Relaxed structures from a DFT study of an O vacancy near the interface of amorphous Al2O3 on amorphous InGaZnO4

They can include metastable forms and reference structures, such as a clean host or a free molecule. Learned potentials proposed many of the starting structures, and made any amorphous part.

A reaction's end (Al52Ga20H2In20O157Zn20, charge +2), relaxed in r2SCAN:
271
Lattice="11 0 0 0 11 0 0 0 25.6374" pbc="T T T"
O 7.617 9.411 0.189
O 0.255 9.928 0.272
O 5.643 7.226 0.443
Ga 8.309 3.582 0.456
In 2.614 4.002 0.527
Zn 3.503 0.577 0.721
Zn 6.688 10.892 0.889
Ga 5.747 5.392 1.048
O 1.432 7.675 1.037
O 9.011 5.223 1.112
In 10.983 6.108 1.137
In 3.6 7.61 1.061
O 3.889 5.457 1.229
In 9.416 9.055 1.158
O 6.005 3.219 1.259
O 3.082 2.254 1.635
O 3.338 9.835 1.611
Zn 10.963 2.864 1.745
O 0.402 0.928 1.803
O 9.052 2.544 1.775
Zn 1.468 9.681 1.862
O 0.973 4.457 2.127
O 5.656 0.277 2.406
O 9.697 7.456 2.533
Ga 5.839 2.085 2.638
O 8.774 10.507 2.586
O 6.425 5.623 2.824
Zn 8.481 5.751 2.967
O 4.376 7.725 3.062
Ga 10.359 0.274 3.17
Ga 2.862 2.025 3.451
O 0.399 9.671 3.494
O 1.142 6.696 3.635
In 4.282 9.882 3.551
Zn 8.858 2.801 3.679
O 7.158 1.981 3.906
O 4.611 2.679 3.902
Zn 5.057 4.694 3.986
Ga 1.371 4.857 3.955
Ga 10.79 7.9 3.98
O 2.879 0.351 4.155
O 1.579 2.984 4.291
O 9.367 4.527 4.276
Zn 2.963 7.09 4.27
In 6.102 7.35 4.333
In 7.492 10.895 4.382
O 3.244 5.148 4.529
O 6.074 9.411 4.493
O 10.086 1.397 4.59
O 7.983 6.909 5.049
Zn 1.597 10.131 5.039
O 3.006 8.813 5.127
Ga 5.747 2.402 5.548
O 6.229 4.207 5.508
Zn 0.137 2.881 5.665
O 8.864 10.081 5.72
O 10.724 8.062 5.764
O 0.876 4.886 5.866
In 8.318 4.997 5.994
O 6.656 0.92 6.096
O 5.061 6.789 6.102
In 2.804 4.05 6.38
O 4.141 2.323 6.567
In 8.766 8.215 6.716
In 9.87 0.5 6.828
Zn 0.344 6.493 6.765
O 0.924 10.707 6.762
In 3.937 8.282 6.959
Zn 2.765 0.89 7.08
O 9.731 2.623 7.083
O 1.508 2.518 7.161
O 4.197 10.369 7.349
Zn 5.667 5.383 7.379
O 9.462 6.24 7.41
O 1.828 7.62 7.607
O 7.43 4.434 7.804
O 7.033 8.781 7.822
In 6.406 10.812 7.806
Ga 0.875 9.218 7.891
O 4.005 4.505 8.03
O 8.438 0.402 8.414
In 8.059 2.565 8.549
Ga 4.377 2.702 8.537
O 10.161 8.902 8.496
O 6.043 1.896 8.662
In 0.246 3.081 8.776
Zn 8.526 5.536 9.042
O 3.315 1.16 9.082
O 4.224 8.291 9.078
O 5.952 6.084 9.277
Ga 3.874 10.183 9.257
O 10.912 1.073 9.359
O 1.964 9.73 9.359
Zn 2.27 7.56 9.588
O 9.455 3.855 9.656
In 6.328 8.125 9.673
O 5.66 10.407 9.922
Zn 1.619 0.539 9.987
O 1.665 3.94 10.004
Ga 9.994 7.946 10.105
O 8.327 7.088 10.236
Ga 4.698 5.265 10.317
In 9.361 0.198 10.423
O 4.515 3.399 10.389
O 0.49 6.954 10.405
Zn 5.997 1.404 10.576
O 7.936 1.735 10.672
O 3.202 6.362 10.771
Ga 2.844 3.032 11.176
O 9.737 9.369 11.311
O 2.133 1.412 11.595
In 1.196 5.354 11.617
In 9.165 3.052 11.694
O 3.443 9.318 11.763
O 5.428 5.889 12.015
Zn 7.512 6.357 11.973
Ga 4.246 7.473 11.96
O 5.95 8.421 11.98
O 5.175 1.213 12.272
O 10.999 3.636 12.293
Zn 5.089 10.299 12.261
O 10.063 1.007 12.475
O 8.124 4.644 12.468
O 2.787 4.197 12.582
Ga 0.87 1.282 12.888
Ga 9.817 8.945 13.123
Ga 2.311 9.11 13.229
O 8.341 7.75 13.288
Zn 4.351 4.852 13.402
O 0.564 8.292 13.406
O 3.248 7.356 13.482
O 0.527 5.633 13.642
Ga 5.95 2.013 13.681
O 1.533 10.768 13.743
O 7.811 2.196 13.765
Ga 6.716 8.444 13.791
O 5.872 3.818 14.035
O 6.296 10.199 14.046
Al 0.059 3.997 14.085
Al 7.734 4.074 14.084
O 0.757 2.35 14.353
Al 0.659 7.012 14.643
O 9.528 9.987 14.614
In 9.339 1.097 14.747
O 9.42 3.815 14.863
O 7.459 5.583 15.077
O 3.116 9.264 15.06
O 5.729 7.609 15.229
O 4.116 5.7 15.319
Al 3.636 7.525 15.286
O 5.338 1.445 15.375
Al 1.926 10.496 15.458
Al 6.213 10.93 15.645
O 1.984 6.782 15.742
O 10.25 7.296 15.654
O 3.06 3.384 15.766
Al 5.806 5.71 15.819
Al 1.397 2.506 16.047
O 0.686 4.253 15.991
Al 2.462 5.046 16.05
Al 8.685 6.525 15.989
Al 9.845 9.035 16.138
O 7.839 0.348 16.222
O 2.247 0.984 16.263
O 8.177 8.252 16.327
O 0.535 9.716 16.282
Al 4.607 2.78 16.355
O 10.518 1.883 16.544
Al 9.806 3.594 16.66
O 5.728 4.122 16.772
O 5.57 9.764 16.796
Al 6.517 8.208 16.916
O 8.964 5.202 17.192
O 8.068 2.873 17.26
O 3.966 7.676 17.282
O 6.626 6.381 17.399
Al 7.267 4.404 17.598
Al 7.885 1.205 17.756
O 2.52 5.199 17.841
Al 4.214 9.32 17.812
O 2.802 10.233 17.777
O 4.299 1.974 17.892
O 1.56 2.587 18.026
Al 1.069 9.643 17.964
Al 2.66 1.085 18.087
Al 2.732 6.876 18.302
O 10.145 9.143 18.341
O 10.363 3.566 18.474
O 1.39 8.001 18.474
Al 10.876 1.797 18.55
O 6.477 0.584 18.68
Al 1.185 4.29 18.674
O 6.742 8.501 18.708
O 0.851 0.203 18.786
O 9.294 0.857 18.753
O 0.191 5.796 18.943
Al 9.493 5.097 19.128
Al 7.222 6.8 19.145
Al 10.71 7.516 19.111
O 7.506 4.786 19.329
O 8.977 6.883 19.285
Al 5.105 1.579 19.43
O 4.566 9.359 19.625
Al 9.484 10.31 19.563
Al 6.382 9.978 19.742
O 3.349 0.973 19.885
O 3.458 6.727 19.943
O 0.425 1.911 20.381
O 5.993 2.855 20.449
O 1.892 4.171 20.395
O 5.999 6.412 20.418
O 7.996 10.169 20.455
Al 0.968 0.209 20.645
Al 4.84 7.763 20.74
Al 6.29 4.67 20.829
O 0.089 7.709 20.84
Al 3.769 10.531 20.835
O 5.546 0.368 20.924
O 9.85 4.75 20.862
O 2.122 9.79 20.854
O 10.451 10.364 21
Al 2.929 5.451 21.065
Al 1.197 2.955 21.504
O 6.167 8.816 21.461
Al 10.896 6.073 21.564
Al 6.629 1.693 21.695
Al 1.645 8.183 21.7
O 4.393 4.635 21.776
O 1.669 6.271 22.017
O 3.605 8.145 22.051
Al 7.597 9.595 22.066
O 8.341 2.179 22.209
Al 9.156 3.825 22.211
O 7.417 4.67 22.255
O 1 0.464 22.474
O 2.644 2.485 22.558
O 10.997 3.502 22.677
Al 10.617 10.247 22.791
Al 4.163 3.316 22.942
O 9.846 6.202 22.95
O 9.053 9.137 22.927
O 3.802 10.777 22.909
O 7.152 0.124 23.021
O 5.509 2.086 23.074
O 0.741 8.846 23.238
Al 2.388 0.892 23.344
H 4.695 6.256 23.412
Al 3.885 8.97 23.543
Al 5.459 0.18 23.709
Al 8.459 1.24 23.763
Al 9.368 7.622 23.751
Al 7.736 5.336 23.873
O 9.958 0.396 24.126
H 4.822 6.362 24.139
O 7.669 7.105 24.15
O 9.1 4.124 24.211
O 5.498 9.331 24.16
Al 10.916 3.919 24.372
O 4.161 3.459 24.699
O 2.84 8.45 24.786
O 2.056 0.689 25.009
Al 6.593 8.213 25.046
Al 1.021 8.469 25.027
O 7.566 2.041 25.061
O 6.688 4.612 25.13
O 1.029 5.038 25.126
Al 5.79 2.701 25.157
O 5.253 0.86 25.337
O 10.267 7.699 25.261
O 0.104 2.526 25.392
Al 0.315 0.751 25.554

A reaction's end (Al52Ga20H2In20O157Zn20, charge +2), relaxed in HSE06:
271
Lattice="11 0 0 0 11 0 0 0 25.6374" pbc="T T T"
O 7.551 9.433 0.242
O 0.203 9.885 0.268
Ga 8.314 3.737 0.38
O 5.583 7.152 0.391
In 2.537 3.945 0.57
Zn 3.497 0.54 0.725
Zn 6.93 0.186 0.784
In 3.556 7.564 1.023
O 1.389 7.663 1.031
Ga 5.651 5.335 1.09
O 8.953 5.338 1.091
In 10.942 6.105 1.119
In 9.366 9.037 1.1
O 3.801 5.431 1.237
O 5.858 3.264 1.273
O 3.303 9.801 1.614
O 3.049 2.204 1.675
O 9.085 2.662 1.661
Zn 10.999 2.837 1.715
O 0.367 0.907 1.771
Zn 1.431 9.61 1.848
O 0.926 4.47 2.156
O 5.767 0.285 2.369
O 9.671 7.502 2.523
O 8.752 10.559 2.481
Ga 5.792 2.098 2.637
O 6.362 5.623 2.835
Zn 8.437 5.806 2.97
O 4.323 7.703 3.026
Ga 10.33 0.246 3.127
Ga 2.835 2.013 3.486
O 0.384 9.684 3.498
In 4.248 9.87 3.503
Zn 8.854 2.84 3.581
O 1.092 6.704 3.662
O 7.164 2.035 3.849
O 4.584 2.668 3.926
Zn 5.019 4.682 4.011
Ga 1.353 4.869 3.973
Ga 10.756 7.928 3.968
O 2.881 0.338 4.164
Zn 2.919 7.092 4.237
In 7.37 10.906 4.201
O 1.564 2.998 4.313
O 9.315 4.551 4.268
In 6.019 7.344 4.315
O 6.01 9.392 4.442
O 10.09 1.425 4.505
O 3.216 5.155 4.56
O 7.905 6.899 5
O 2.972 8.803 5.109
Zn 1.59 10.142 5.057
O 6.198 4.213 5.523
O 8.766 10.066 5.519
Ga 5.704 2.418 5.553
Zn 0.145 2.956 5.7
O 10.634 8.093 5.75
O 0.877 4.928 5.894
O 6.564 0.883 5.976
In 8.273 5.01 5.975
O 5.036 6.828 6.118
In 2.796 4.085 6.428
In 9.78 0.536 6.526
O 4.136 2.36 6.61
In 8.665 8.229 6.587
O 0.822 10.733 6.743
Zn 0.292 6.547 6.761
In 3.863 8.301 6.938
O 9.742 2.608 7.045
Zn 2.757 0.949 7.118
O 1.508 2.553 7.192
O 4.149 10.393 7.301
Zn 5.656 5.412 7.395
O 9.396 6.313 7.383
O 1.737 7.711 7.627
In 6.376 10.821 7.702
O 7.44 4.435 7.789
O 7.062 8.815 7.807
O 4.014 4.523 8.042
Ga 0.824 9.321 7.957
O 8.445 0.425 8.174
In 8.097 2.562 8.521
Ga 4.423 2.727 8.579
O 6.09 1.899 8.665
O 10.139 9.073 8.687
In 0.252 3.036 8.822
Zn 8.55 5.526 9.028
O 4.213 8.327 9.028
O 3.348 1.175 9.113
Ga 3.893 10.221 9.2
O 5.951 6.119 9.283
O 1.989 9.779 9.372
O 10.967 1.112 9.56
O 9.445 3.807 9.641
Zn 2.27 7.609 9.594
In 6.312 8.147 9.647
O 5.706 10.386 9.804
O 1.676 3.932 10.005
In 9.376 10.935 10.02
Zn 1.68 0.537 10.126
O 8.339 7.069 10.248
Ga 9.994 7.926 10.192
Ga 4.71 5.302 10.346
O 4.526 3.445 10.39
O 0.502 6.954 10.421
Zn 6.145 1.259 10.563
O 8.096 1.516 10.602
O 3.234 6.428 10.768
Ga 2.865 3.053 11.184
O 9.733 9.386 11.358
In 1.207 5.356 11.608
O 2.187 1.446 11.699
In 9.211 2.87 11.714
O 3.421 9.348 11.836
O 5.453 5.93 12.027
Zn 7.553 6.272 11.97
Ga 4.248 7.511 11.983
O 5.927 8.474 11.962
O 5.262 1.217 12.245
O 10.972 3.702 12.244
O 8.13 4.521 12.413
Zn 5.027 10.327 12.388
O 2.826 4.269 12.532
O 10.129 1.11 12.797
Ga 0.952 1.301 13.031
Ga 9.808 8.951 13.162
O 8.333 7.731 13.278
Ga 2.308 9.11 13.303
Zn 4.36 4.895 13.413
O 0.566 8.295 13.44
O 3.272 7.361 13.517
Ga 5.936 2.047 13.692
O 0.603 5.63 13.67
O 7.782 2.184 13.812
Ga 6.711 8.432 13.757
O 1.574 10.77 13.852
O 5.877 3.851 14.041
Al 0.082 4.002 14.015
Al 7.772 4.039 14.064
O 6.267 10.174 14.072
O 1.018 2.539 14.344
Al 0.683 7.007 14.668
O 9.512 9.947 14.664
In 9.312 1.068 14.785
O 9.483 3.808 14.83
O 7.499 5.541 15.083
O 3.141 9.246 15.112
O 5.76 7.587 15.223
Al 3.654 7.511 15.317
O 5.32 1.445 15.374
O 4.128 5.702 15.352
Al 1.97 10.477 15.563
O 10.262 7.282 15.659
Al 6.199 10.932 15.653
Al 5.83 5.671 15.793
O 1.998 6.787 15.786
O 3.096 3.411 15.851
Al 8.701 6.516 15.994
Al 1.446 2.532 16.078
O 0.702 4.27 16.142
Al 2.472 5.054 16.102
O 7.82 0.335 16.231
Al 9.861 9.006 16.16
O 2.282 0.998 16.302
O 0.548 9.688 16.328
Al 4.626 2.769 16.397
O 8.195 8.228 16.365
O 10.575 1.874 16.495
Al 9.898 3.599 16.627
O 5.772 4.097 16.766
O 5.569 9.758 16.801
Al 6.514 8.196 16.892
O 8.131 2.848 17.2
O 9.021 5.187 17.165
O 3.984 7.669 17.311
O 6.657 6.356 17.378
Al 7.347 4.381 17.501
Al 7.898 1.203 17.752
Al 4.223 9.315 17.828
O 2.793 10.212 17.772
O 4.325 1.968 17.933
O 2.536 5.21 17.888
Al 1.06 9.619 18.013
Al 2.678 1.08 18.119
O 1.574 2.565 18.068
Al 2.743 6.882 18.322
O 10.148 9.124 18.374
O 10.38 3.547 18.48
Al 10.892 1.782 18.561
Al 1.18 4.28 18.644
O 1.39 7.987 18.553
O 6.499 0.599 18.695
O 9.311 0.837 18.732
O 6.697 8.484 18.7
O 0.846 0.179 18.821
O 0.197 5.784 19.011
Al 9.509 5.067 19.118
Al 7.216 6.812 19.093
Al 10.683 7.502 19.144
O 7.596 4.704 19.242
O 8.959 6.853 19.248
Al 5.121 1.566 19.471
O 4.553 9.349 19.642
Al 9.474 10.304 19.576
Al 6.372 9.973 19.757
O 3.347 0.955 19.893
O 3.475 6.696 19.961
O 0.409 1.893 20.395
O 1.89 4.156 20.395
O 6.017 6.31 20.379
O 5.965 2.89 20.527
O 7.986 10.14 20.454
Al 0.924 0.195 20.679
Al 6.563 4.604 20.68
Al 4.858 7.727 20.751
Al 3.757 10.517 20.847
O 5.537 0.381 20.91
O 9.751 4.772 20.875
O 10.967 7.713 20.889
O 2.093 9.786 20.881
O 10.406 10.36 21.035
Al 2.765 5.518 21.057
Al 1.179 2.946 21.495
O 6.182 8.775 21.45
Al 10.822 6.053 21.578
Al 1.551 8.216 21.718
Al 6.647 1.672 21.795
O 1.568 6.333 22.018
O 3.598 8.097 22.047
O 4.06 4.732 22.095
Al 7.58 9.625 22.095
O 8.292 2.341 22.266
O 7.335 4.769 22.297
Al 9.123 4.098 22.412
O 0.927 0.453 22.498
O 2.601 2.382 22.55
O 0.089 3.655 22.657
H 4.545 5.417 22.663
Al 10.537 10.257 22.84
O 3.796 10.735 22.861
O 7.09 0.162 22.958
Al 4.046 3.201 23.046
O 9.767 6.006 23.01
O 9.024 9.089 22.971
O 5.465 2.117 23.114
O 0.713 8.873 23.246
Al 2.358 0.779 23.33
H 5.257 6.197 23.402
Al 3.855 8.934 23.534
Al 5.453 0.155 23.723
Al 6.751 5.656 23.71
Al 9.259 7.491 23.755
Al 8.658 1.692 23.904
O 7.538 7.18 24.13
O 9.967 0.515 24.193
O 5.439 9.338 24.179
O 9.264 3.53 24.314
Al 0.069 3.811 24.383
O 4.085 3.434 24.76
O 2.804 8.369 24.758
O 2.092 0.456 24.981
Al 0.979 8.441 25.009
O 6.671 4.559 25.11
Al 6.516 8.274 25.111
O 7.457 1.921 25.211
Al 5.715 2.659 25.195
O 0.991 5.066 25.161
O 10.227 7.66 25.215
O 5.167 0.857 25.323
O 0.578 2.504 25.407
Al 0.386 0.699 25.554

A reaction's end (Al52Ga20H2In20O157Zn20, charge +2), relaxed in HSE06:
271
Lattice="11 0 0 0 11 0 0 0 25.6374" pbc="T T T"
O 7.604 9.389 0.199
O 0.234 9.922 0.265
Ga 8.309 3.585 0.438
O 5.626 7.237 0.411
In 2.635 4.006 0.523
Zn 3.505 0.577 0.717
Zn 6.622 10.849 0.855
Ga 5.746 5.413 1.033
In 3.595 7.619 1.043
O 1.431 7.661 1.008
O 9.045 5.217 1.083
In 10.997 6.097 1.111
O 5.997 3.207 1.248
O 3.891 5.471 1.202
In 9.404 9.041 1.156
O 3.062 2.26 1.626
O 3.32 9.817 1.595
Zn 10.954 2.865 1.719
O 0.386 0.923 1.786
O 9.038 2.569 1.775
Zn 1.452 9.686 1.843
O 0.972 4.456 2.127
O 5.56 0.288 2.327
O 9.712 7.446 2.518
Ga 5.835 2.064 2.619
O 8.794 10.471 2.612
O 6.426 5.642 2.806
Zn 8.486 5.728 2.926
O 4.386 7.731 3.043
Ga 10.366 0.268 3.164
Ga 2.874 2.02 3.443
O 0.411 9.669 3.491
In 4.278 9.883 3.522
O 1.165 6.697 3.63
Zn 8.834 2.779 3.684
O 7.146 1.911 3.883
O 4.622 2.667 3.89
Ga 1.4 4.858 3.944
Zn 5.079 4.681 3.982
Ga 10.807 7.893 3.958
O 2.879 0.341 4.125
O 1.615 2.989 4.303
O 9.303 4.519 4.276
Zn 2.983 7.091 4.258
In 6.101 7.374 4.328
O 6.091 9.43 4.41
In 7.529 10.876 4.417
O 3.265 5.146 4.525
O 10.094 1.398 4.577
Zn 1.61 10.12 5.037
O 7.955 6.941 5.078
O 3.03 8.814 5.122
Ga 5.75 2.38 5.541
O 6.244 4.179 5.492
Zn 0.147 2.879 5.665
O 10.716 8.05 5.737
O 0.891 4.884 5.846
O 8.877 10.089 5.767
In 8.285 5.033 5.98
O 6.677 0.917 6.112
O 5.079 6.814 6.102
In 2.81 4.023 6.352
O 4.152 2.307 6.559
Zn 0.354 6.496 6.741
In 8.784 8.213 6.724
O 0.933 10.699 6.767
In 9.89 0.492 6.863
In 3.937 8.287 6.954
Zn 2.78 0.896 7.091
O 9.76 2.588 7.108
O 1.515 2.524 7.168
O 4.224 10.366 7.335
Zn 5.657 5.393 7.396
O 9.468 6.245 7.391
O 1.838 7.633 7.608
O 7.443 4.445 7.793
In 6.446 10.82 7.823
O 7.075 8.798 7.851
Ga 0.897 9.226 7.912
O 4.004 4.487 7.984
O 8.465 0.42 8.446
In 8.076 2.577 8.548
Ga 4.395 2.712 8.534
O 10.19 8.895 8.506
O 6.066 1.916 8.676
In 0.26 3.058 8.788
Zn 8.561 5.539 9.026
O 3.338 1.164 9.079
O 4.245 8.303 9.061
Ga 3.905 10.193 9.223
O 5.946 6.088 9.297
O 10.946 1.07 9.409
O 2.002 9.738 9.361
O 9.466 3.846 9.648
Zn 2.286 7.566 9.593
In 6.329 8.122 9.667
O 5.675 10.413 9.906
Zn 1.661 0.534 10.022
O 1.643 3.951 10.017
Ga 10.004 7.961 10.121
O 8.345 7.087 10.238
O 4.498 3.425 10.376
Ga 4.716 5.28 10.369
O 0.5 6.973 10.435
In 9.387 0.224 10.46
Zn 6.033 1.389 10.582
O 7.969 1.745 10.693
O 3.226 6.391 10.786
Ga 2.836 3.057 11.175
O 9.742 9.386 11.328
O 2.137 1.439 11.62
In 1.196 5.37 11.632
In 9.175 3.081 11.697
O 3.44 9.322 11.817
O 5.436 5.907 12.046
Zn 7.532 6.364 11.982
Ga 4.247 7.491 11.989
O 5.947 8.433 11.986
O 5.216 1.221 12.283
O 10.982 3.686 12.303
Zn 5.072 10.312 12.302
O 10.083 1.033 12.523
O 8.11 4.639 12.48
O 2.799 4.232 12.563
Ga 0.892 1.284 12.929
Ga 9.817 8.947 13.14
O 8.333 7.769 13.291
Ga 2.31 9.106 13.272
Zn 4.35 4.865 13.427
O 0.561 8.298 13.44
O 3.256 7.357 13.514
Ga 5.956 2.025 13.705
O 0.56 5.644 13.665
O 7.812 2.205 13.803
Ga 6.709 8.449 13.799
O 1.544 10.77 13.781
O 5.874 3.827 14.058
Al 0.067 4.014 14.093
Al 7.74 4.077 14.102
O 6.284 10.198 14.069
O 0.813 2.4 14.35
O 9.525 9.991 14.628
Al 0.661 7.015 14.672
In 9.321 1.093 14.761
O 9.432 3.836 14.869
O 7.464 5.582 15.095
O 3.111 9.258 15.089
O 5.736 7.607 15.24
O 4.118 5.702 15.346
Al 3.636 7.521 15.312
O 5.333 1.45 15.389
Al 1.931 10.494 15.497
O 10.241 7.294 15.665
Al 6.206 10.934 15.662
O 3.065 3.394 15.791
Al 5.811 5.703 15.831
O 1.984 6.783 15.773
O 0.687 4.261 16.021
Al 8.675 6.528 16.018
Al 1.402 2.519 16.055
Al 2.461 5.048 16.075
Al 9.844 9.031 16.142
O 7.829 0.356 16.231
O 2.243 0.993 16.276
O 8.178 8.257 16.345
O 0.528 9.712 16.297
Al 4.608 2.784 16.374
O 10.516 1.887 16.523
Al 9.817 3.599 16.661
O 5.733 4.121 16.789
O 5.568 9.763 16.808
Al 6.512 8.205 16.922
O 8.969 5.2 17.205
O 8.077 2.877 17.266
O 3.967 7.676 17.294
O 6.638 6.379 17.4
Al 7.277 4.404 17.602
Al 7.885 1.212 17.762
Al 4.207 9.321 17.814
O 2.791 10.23 17.766
O 4.295 1.97 17.903
O 2.515 5.201 17.863
O 1.555 2.586 18.034
Al 1.06 9.637 17.977
Al 2.655 1.085 18.094
Al 2.728 6.878 18.308
O 10.149 9.142 18.353
O 10.367 3.566 18.476
O 1.386 7.999 18.487
Al 10.88 1.8 18.553
O 6.479 0.589 18.685
O 9.301 0.858 18.744
Al 1.177 4.29 18.68
O 6.725 8.49 18.714
O 0.85 0.202 18.789
O 0.187 5.796 18.964
Al 9.49 5.098 19.13
Al 7.22 6.795 19.149
Al 10.705 7.516 19.12
O 7.502 4.79 19.332
O 8.974 6.882 19.284
Al 5.102 1.571 19.435
O 4.558 9.364 19.621
Al 9.488 10.316 19.56
Al 6.377 9.974 19.741
O 3.348 0.964 19.884
O 3.463 6.728 19.943
O 0.432 1.909 20.38
O 5.99 2.857 20.445
O 1.887 4.172 20.401
O 5.999 6.411 20.423
O 7.996 10.168 20.44
Al 0.965 0.209 20.647
Al 4.841 7.766 20.73
Al 6.287 4.67 20.83
O 0.08 7.712 20.846
Al 3.761 10.524 20.834
O 5.544 0.368 20.923
O 9.841 4.751 20.861
O 2.114 9.789 20.854
O 10.446 10.371 20.999
Al 2.926 5.454 21.06
O 6.167 8.826 21.442
Al 1.197 2.954 21.504
Al 10.895 6.07 21.553
Al 6.631 1.699 21.685
Al 1.637 8.184 21.697
O 4.385 4.633 21.773
O 1.668 6.279 22.005
O 3.606 8.155 22.039
Al 7.596 9.604 22.05
O 8.337 2.187 22.198
Al 9.152 3.834 22.212
O 7.411 4.672 22.257
O 0.995 0.462 22.471
O 2.64 2.483 22.561
O 10.996 3.504 22.668
Al 10.609 10.247 22.785
Al 4.162 3.312 22.933
O 9.846 6.2 22.941
O 9.044 9.137 22.915
O 3.793 10.777 22.896
O 7.154 0.132 23.002
O 5.503 2.082 23.053
O 0.728 8.844 23.232
Al 2.381 0.889 23.341
H 4.708 6.255 23.385
Al 3.884 8.975 23.532
Al 5.454 0.191 23.669
Al 8.456 1.25 23.747
Al 9.374 7.624 23.735
Al 7.743 5.341 23.869
O 9.944 0.391 24.111
H 4.826 6.375 24.112
O 7.673 7.108 24.134
O 5.502 9.338 24.135
O 9.1 4.123 24.192
Al 10.913 3.904 24.362
O 4.175 3.463 24.687
O 2.834 8.46 24.77
O 2.043 0.688 25.003
O 7.561 2.056 25.036
Al 6.59 8.211 25.019
Al 1.013 8.473 25.017
O 6.711 4.63 25.148
O 1.039 4.996 25.128
Al 5.79 2.691 25.153
O 10.262 7.7 25.25
O 5.245 0.857 25.297
O 0.061 2.507 25.375
Al 0.301 0.743 25.542
